Relaxed surfaces of SrSnO3 (Pnma)

Miller indices refer to the conventional cell with roughly a = 5.7 Å, b = 8.1 Å, c = 5.7 Å. A slab's termination, or an adsorbate's site, needn't be the most stable one. Unless it was free, the lattice is the bulk crystal's, which may come from another functional.

A (010) slab (24 O, 8 Sn and 8 Sr atoms), relaxed in r2SCAN with the first 14 atoms held:
40
Lattice="5.7217 0 0 0 5.7302 0 0 0 29.8372" pbc="T T F"
O 4.477 1.616 13.476
O 4.106 4.481 13.476
Sn 0 0 13.764
Sn 2.861 2.865 13.764
O 1.616 1.249 14.052
O 1.245 4.114 14.052
O 5.336 0.078 15.785
Sr 0.032 2.712 15.785
O 3.247 2.943 15.785
Sr 2.829 5.577 15.785
O 1.616 1.249 17.519
O 1.245 4.114 17.519
Sn 0 0 17.807
Sn 2.861 2.865 17.807
O 5.418 0.103 7.687
O 3.164 2.968 7.687
Sr 5.628 2.665 7.857
Sr 2.955 5.53 7.857
O 1.686 1.173 9.479
O 1.175 4.038 9.479
Sn 2.85 2.852 9.698
Sn 0.011 5.718 9.698
O 4.533 1.667 9.977
O 4.049 4.533 9.977
O 2.492 2.784 11.738
O 0.369 5.649 11.738
Sr 2.887 0.162 11.759
Sr 5.696 3.027 11.759
O 4.477 1.618 18.11
O 4.106 4.483 18.11
O 2.498 2.809 19.827
O 0.363 5.674 19.827
Sr 2.904 0.132 19.898
Sr 5.678 2.997 19.898
O 4.411 1.553 21.627
O 4.171 4.419 21.627
Sn 0.05 0.021 21.82
Sn 2.81 2.886 21.82
O 1.646 1.238 22.073
O 1.215 4.103 22.073
